Relaxed point defects in RbGaSe2 (C2/c)

Each is one defect in a periodic cell, named by the atoms that it adds and removes. Nearby atoms may have rearranged, and its site needn't be the most stable one. Unless it was free, the lattice is the bulk crystal's, which may come from another functional.

Ga in place of one Se atom (Ga17Rb16Se31, charge -1), loosely relaxed in r2SCAN+rVV10:
64
Lattice="0 -10.9304 0 -10.9307 0 0.0029 2.7353 0 -15.8135" pbc="T T T"
Se 1.721 -8.565 -14.762
Se -1.125 -0.305 -14.722
Se -3.321 -3.535 -14.622
Se -6.01 -6.282 -14.502
Rb 2.377 -3.892 -14.31
Rb -5.819 -1.002 -14.262
Rb -3.546 -8.78 -14.023
Rb -0.695 -6.107 -14.042
Ga -2.046 -1.953 -13.258
Ga 0.595 -10.172 -13.151
Ga -7.638 -7.653 -13.194
Ga -4.67 -4.823 -13.047
Ga 2.126 -1.061 -12.43
Se -6.383 -9.295 -12.015
Se -0.397 -3.192 -11.985
Se -3.434 -0.595 -11.854
Se -8.835 -6.089 -11.805
Se -6.165 -3.448 -11.787
Se -0.887 -8.73 -11.724
Se -3.26 -6.172 -11.673
Ga -7.965 -10.613 -10.498
Ga 0.692 -7.499 -10.46
Ga -1.853 -4.568 -10.527
Ga -4.746 -2.028 -10.461
Rb -6.216 -6.363 -9.681
Rb -3.684 -9.04 -9.608
Rb -8.746 -3.345 -9.562
Rb -0.619 -0.542 -9.643
Se -8.873 -8.832 -8.965
Se -0.437 -5.846 -9.043
Se -3.199 -3.233 -9.032
Se -6.118 -0.679 -9.003
Se 0.69 -2.042 -6.756
Se -2.05 -10.211 -6.74
Se -4.744 -7.478 -6.736
Se -7.508 -4.779 -6.724
Rb -4.808 -2.091 -6.251
Rb -7.522 -10.267 -6.188
Rb 0.622 -7.504 -6.248
Rb -2.075 -4.819 -6.19
Ga -3.42 -8.863 -5.255
Ga -6.145 -6.159 -5.27
Ga -8.896 -3.402 -5.267
Ga -0.681 -0.683 -5.299
Se -4.779 -10.337 -3.95
Se 0.655 -10.143 -3.966
Se -7.617 -7.518 -3.972
Se -2.169 -2.039 -4.007
Se -1.964 -7.534 -3.895
Se -10.24 -4.882 -3.941
Se -4.813 -4.69 -3.939
Se -7.431 -2.073 -3.913
Ga -0.702 -3.394 -2.688
Ga -8.927 -0.691 -2.653
Ga -6.137 -8.858 -2.638
Ga -3.469 -6.174 -2.627
Rb -2.048 -10.303 -1.657
Rb -7.498 -4.841 -1.661
Rb -10.191 -7.544 -1.607
Rb -4.772 -2.062 -1.632
Se -7.558 -10.22 -1.213
Se -2.112 -4.73 -1.227
Se -10.322 -2.019 -1.181
Se -4.823 -7.503 -1.13

Ga in place of one Se atom (Ga17Rb16Se31, charge -3), relaxed in r2SCAN+rVV10:
64
Lattice="0 -10.9304 0 -10.9307 0 0.0029 2.7353 0 -15.8135" pbc="T T T"
Ga -6.132 -6.132 -15.061
Se 2.026 -8.991 -14.664
Se -3.312 -3.381 -14.65
Se -0.713 -0.656 -14.579
Rb -3.486 -8.813 -14.097
Rb 2.11 -3.471 -14.069
Rb -0.707 -6.108 -14.038
Rb -6.164 -0.649 -14.035
Ga -7.411 -7.366 -13.406
Ga -4.923 -4.873 -13.383
Ga 0.705 -10.225 -13.151
Ga -2.071 -2.064 -13.138
Se -6.134 -8.87 -11.824
Se -0.791 -8.872 -11.837
Se -3.422 -6.16 -11.817
Se 2.01 -6.117 -11.819
Se -6.178 -3.369 -11.8
Se -0.579 -3.391 -11.789
Se 2.032 -0.783 -11.798
Se -3.418 -0.565 -11.821
Ga -7.521 -10.227 -10.488
Ga 0.672 -7.52 -10.484
Ga -2.075 -4.762 -10.483
Ga -4.776 -2.027 -10.469
Rb -6.164 -6.143 -9.738
Rb -3.437 -8.845 -9.632
Rb -8.858 -3.432 -9.617
Rb -0.693 -0.652 -9.639
Se -8.97 -8.955 -8.982
Se -0.717 -6.159 -8.986
Se -3.337 -3.314 -8.972
Se -6.142 -0.647 -8.97
Se -4.834 -7.569 -6.789
Se -7.529 -4.803 -6.794
Se 0.607 -2.102 -6.786
Se -2.148 -10.346 -6.731
Rb -7.501 -10.195 -6.174
Rb 0.678 -7.507 -6.239
Rb -2.014 -4.749 -6.174
Rb -4.73 -1.988 -6.21
Ga -3.477 -8.9 -5.285
Ga -6.14 -6.153 -5.32
Ga -8.886 -3.404 -5.326
Ga -0.709 -0.743 -5.273
Se -4.751 -4.678 -4.055
Se -7.417 -2.01 -4.067
Se 0.647 -10.186 -4.011
Se -7.608 -7.478 -3.98
Se -1.995 -7.543 -4.016
Se -10.2 -4.884 -3.988
Se -4.805 -10.303 -3.871
Se -2.098 -2.078 -3.846
Ga -6.175 -8.795 -2.566
Ga -3.426 -6.143 -2.635
Ga -0.577 -3.461 -2.559
Ga -8.889 -0.701 -2.636
Rb -7.419 -4.686 -1.792
Rb -2.063 -10.242 -1.66
Rb -10.329 -7.603 -1.727
Rb -4.801 -2.035 -1.619
Se -7.583 -10.184 -1.192
Se -1.943 -4.885 -1.179
Se -4.852 -7.394 -1.143
Se -10.093 -2.158 -1.128

Ga in place of one Se atom (Ga17Rb16Se31, charge +2, atomic moments summing to 0.5 μB), relaxed in r2SCAN+rVV10:
64
Lattice="0 -10.9304 0 -10.9307 0 0.0029 2.7353 0 -15.8135" pbc="T T T"
Se 1.569 -8.45 -14.902
Se -6.246 -5.904 -14.763
Se -3.369 -3.441 -14.616
Se -0.665 -0.674 -14.608
Rb -5.807 -0.991 -14.359
Rb -3.392 -8.901 -14.254
Rb -0.85 -5.983 -14.172
Rb 1.969 -3.261 -14.214
Ga -7.712 -7.356 -13.667
Ga 0.617 -10.034 -13.292
Ga -4.811 -4.733 -13.154
Ga -2.063 -2.021 -13.142
Se -8.462 -0.257 -12.234
Ga -6.673 -8.871 -11.851
Se -0.849 -8.842 -11.873
Se -3.527 -6.303 -11.878
Se -6.318 -3.399 -11.868
Se -0.576 -3.422 -11.863
Se -3.495 -0.545 -11.851
Se -8.365 -6.688 -11.427
Ga -2.076 -4.822 -10.594
Ga -4.796 -2.091 -10.57
Ga 0.627 -7.735 -10.404
Ga -7.717 -10.421 -10.068
Rb -0.829 -0.821 -9.569
Rb -3.41 -8.909 -9.484
Rb -8.954 -3.61 -9.535
Rb -5.782 -5.785 -9.333
Se -0.678 -6.162 -9.115
Se -3.352 -3.383 -9.108
Se -6.215 -0.903 -8.963
Se -9.336 -9.307 -8.803
Se 0.755 -2.058 -6.772
Se -2.045 -10.275 -6.73
Se -4.781 -7.585 -6.721
Se -7.49 -4.782 -6.687
Rb 0.742 -7.411 -6.16
Rb -1.979 -4.788 -6.161
Rb -4.722 -2.056 -6.156
Rb -7.42 -10.239 -6.068
Ga -6.089 -6.167 -5.255
Ga -0.621 -0.71 -5.308
Ga -3.388 -8.906 -5.239
Ga -8.85 -3.38 -5.239
Se -10.218 -10.143 -4.012
Se -1.917 -7.535 -3.955
Se -4.717 -4.7 -3.968
Se -2.095 -2.064 -3.997
Se -4.725 -10.363 -3.897
Se -7.557 -7.498 -3.937
Se -10.183 -4.853 -3.915
Se -7.378 -2.047 -3.91
Ga -8.884 -0.669 -2.667
Ga -6.081 -8.854 -2.64
Ga -3.376 -6.173 -2.639
Ga -0.641 -3.393 -2.646
Rb -1.98 -10.326 -1.804
Rb -10.18 -7.537 -1.769
Rb -7.415 -4.783 -1.78
Rb -4.696 -2.087 -1.678
Se -7.534 -10.186 -1.21
Se -1.998 -4.788 -1.188
Se -10.276 -1.977 -1.173
Se -4.739 -7.508 -1.147

Ga in place of one Se atom (Ga17Rb16Se31, charge -2, atomic moments summing to 0.4 μB), relaxed in r2SCAN+rVV10:
64
Lattice="0 -10.9304 0 -10.9307 0 0.0029 2.7353 0 -15.8135" pbc="T T T"
Ga -6.158 -6.119 -15.009
Se 2.009 -8.966 -14.657
Se -3.335 -3.367 -14.639
Se -0.696 -0.668 -14.584
Rb -3.468 -8.832 -14.092
Rb 2.085 -3.449 -14.087
Rb -0.704 -6.111 -14.041
Rb -6.162 -0.653 -14.039
Ga -7.415 -7.407 -13.363
Ga -4.895 -4.871 -13.347
Ga 0.701 -10.224 -13.15
Ga -2.067 -2.059 -13.139
Se -6.112 -8.887 -11.81
Se -0.789 -8.868 -11.838
Se -3.402 -6.172 -11.811
Se 2.021 -6.103 -11.83
Se -6.188 -3.372 -11.816
Se -0.578 -3.395 -11.801
Se 2.039 -0.78 -11.811
Se -3.416 -0.567 -11.821
Ga -7.521 -10.234 -10.495
Ga 0.679 -7.508 -10.506
Ga -2.054 -4.766 -10.491
Ga -4.781 -2.03 -10.49
Rb -6.157 -6.137 -9.734
Rb -3.429 -8.848 -9.615
Rb -8.856 -3.431 -9.609
Rb -0.687 -0.655 -9.64
Se -8.949 -8.931 -9.011
Se -0.691 -6.149 -8.994
Se -3.364 -3.347 -9.006
Se -6.153 -0.666 -8.985
Se -4.829 -7.548 -6.773
Se -7.512 -4.791 -6.759
Se 0.623 -2.087 -6.769
Se -2.113 -10.302 -6.718
Rb 0.672 -7.523 -6.251
Rb -7.502 -10.202 -6.195
Rb -2.021 -4.753 -6.194
Rb -4.743 -2.01 -6.236
Ga -3.471 -8.885 -5.281
Ga -6.143 -6.159 -5.291
Ga -8.893 -3.408 -5.31
Ga -0.699 -0.723 -5.269
Se 0.659 -10.178 -3.98
Se -7.62 -7.485 -3.959
Se -1.983 -7.538 -3.995
Se -10.213 -4.888 -3.974
Se -4.755 -4.683 -4.016
Se -7.419 -2.02 -4.033
Se -4.794 -10.326 -3.903
Se -2.123 -2.058 -3.88
Ga -3.43 -6.161 -2.656
Ga -8.889 -0.705 -2.654
Ga -6.158 -8.824 -2.613
Ga -0.617 -3.441 -2.609
Rb -7.424 -4.685 -1.766
Rb -10.337 -7.601 -1.701
Rb -2.074 -10.245 -1.648
Rb -4.797 -2.028 -1.604
Se -7.542 -10.233 -1.205
Se -4.804 -7.458 -1.155
Se -2.02 -4.83 -1.2
Se -10.165 -2.098 -1.152

Ga in place of one Rb atom (Ga17Rb15Se32, charge +2), relaxed in r2SCAN+rVV10:
64
Lattice="0 -10.9304 0 -10.9307 0 0.0029 2.7353 0 -15.8135" pbc="T T T"
Se -3.38 -3.523 -14.659
Se 2.03 -8.923 -14.56
Se -0.633 -0.756 -14.573
Se -6.157 -6.34 -14.506
Rb -0.653 -6.143 -14.178
Rb 2.083 -3.43 -14.161
Rb -3.456 -8.918 -14.143
Rb -6.186 -0.657 -14.034
Ga -4.741 -4.868 -13.172
Ga -2.054 -2.155 -13.168
Ga 0.725 -10.327 -13.108
Ga -7.541 -7.677 -13.028
Se -3.375 -6.35 -11.885
Se -6.239 -3.497 -11.922
Se -0.566 -3.524 -11.876
Se -3.439 -0.664 -11.906
Se -0.82 -9.028 -11.767
Se -8.84 -6.153 -11.659
Se 2.013 -0.846 -11.722
Se -6.218 -8.975 -11.525
Ga 0.35 -7.34 -10.724
Ga -2.088 -4.82 -10.583
Ga -4.756 -2.177 -10.589
Ga -7.558 -10.492 -10.224
Rb -0.834 -0.815 -9.653
Rb -5.979 -6.058 -9.571
Rb -8.853 -3.459 -9.588
Rb -3.53 -8.981 -9.534
Se -3.386 -3.494 -9.089
Se -0.806 -6.226 -9.032
Se -6.097 -0.977 -9.012
Se -8.779 -9.587 -8.245
Se -2.103 -10.173 -6.784
Se -7.43 -4.705 -6.764
Se 0.53 -2.071 -6.805
Se -4.63 -7.309 -6.726
Ga -8.885 -0.127 -6.366
Rb 0.889 -7.221 -6.307
Rb -4.617 -1.917 -6.263
Rb -2.143 -4.828 -6.123
Ga -8.849 -3.397 -5.364
Ga -3.404 -8.76 -5.256
Ga -0.912 -0.653 -5.313
Ga -6.095 -6.106 -5.246
Se -7.526 -1.467 -4.663
Se 0.764 -10.058 -4.411
Se -7.582 -7.466 -3.976
Se -4.705 -10.257 -3.938
Se -1.886 -7.464 -3.915
Se -10.09 -4.759 -3.905
Se -4.819 -4.596 -3.866
Se -2.161 -1.98 -3.851
Ga -8.853 -0.483 -2.811
Ga -6.074 -8.773 -2.692
Ga -3.39 -6.096 -2.622
Ga -0.59 -3.319 -2.635
Rb -2.13 -10.128 -1.61
Rb -10.231 -7.498 -1.624
Rb -7.414 -4.977 -1.562
Rb -4.93 -1.902 -1.604
Se -7.537 -10.151 -1.285
Se -10.084 -1.883 -1.32
Se -1.939 -4.726 -1.2
Se -4.744 -7.463 -1.14

Ga in place of one Rb atom (Ga17Rb15Se32, charge +1, atomic moments summing to 0.6 μB), relaxed in r2SCAN+rVV10:
64
Lattice="0 -10.9304 0 -10.9307 0 0.0029 2.7353 0 -15.8135" pbc="T T T"
Se 2.027 -8.88 -14.634
Se -6.182 -6.169 -14.574
Se -3.47 -3.4 -14.635
Se -0.755 -0.672 -14.583
Rb -3.448 -8.9 -14.125
Rb -0.661 -6.162 -14.083
Rb 2.068 -3.464 -14.139
Rb -6.152 -0.696 -14.074
Ga 0.665 -10.238 -13.153
Ga -7.559 -7.553 -13.112
Ga -4.787 -4.781 -13.139
Ga -2.12 -2.073 -13.122
Se -3.421 -6.272 -11.866
Se -0.618 -3.447 -11.866
Se 2.026 -0.812 -11.891
Se -6.093 -8.931 -11.821
Se -0.815 -8.885 -11.844
Se 2.018 -6.102 -11.786
Se -6.27 -3.441 -11.83
Se -3.483 -0.605 -11.806
Ga -7.581 -10.286 -10.524
Ga 0.671 -7.595 -10.484
Ga -2.085 -4.798 -10.542
Ga -4.829 -2.085 -10.484
Rb -0.72 -0.694 -9.688
Rb -3.473 -8.893 -9.565
Rb -6.143 -6.2 -9.624
Rb -8.901 -3.453 -9.616
Se -0.708 -6.164 -9.068
Se -8.933 -8.999 -8.995
Se -3.427 -3.447 -9.04
Se -6.261 -0.736 -9.038
Se -2.011 -10.168 -6.74
Se -4.684 -7.431 -6.737
Se -7.447 -4.771 -6.743
Se 0.749 -1.985 -6.747
Rb 0.839 -7.437 -6.311
Rb -4.701 -1.869 -6.326
Rb -2.141 -4.88 -6.183
Ga -8.466 -0.258 -5.92
Ga -6.087 -6.172 -5.253
Ga -8.859 -3.532 -5.291
Ga -0.781 -0.655 -5.291
Ga -3.427 -8.83 -5.242
Se -10.09 -10.153 -4.171
Se -7.421 -1.906 -4.178
Se -4.751 -10.339 -3.952
Se -7.583 -7.509 -3.959
Se -2.136 -2.021 -3.952
Se -1.907 -7.527 -3.905
Se -10.211 -4.884 -3.934
Se -4.797 -4.636 -3.927
Ga -6.077 -8.834 -2.677
Ga -0.64 -3.378 -2.656
Ga -3.414 -6.133 -2.639
Ga -8.845 -0.655 -2.613
Rb -2.125 -10.202 -1.621
Rb -10.197 -7.55 -1.606
Rb -7.454 -4.873 -1.623
Rb -4.792 -2.031 -1.61
Se -7.476 -10.235 -1.223
Se -2.017 -4.73 -1.213
Se -10.205 -1.996 -1.206
Se -4.761 -7.488 -1.143
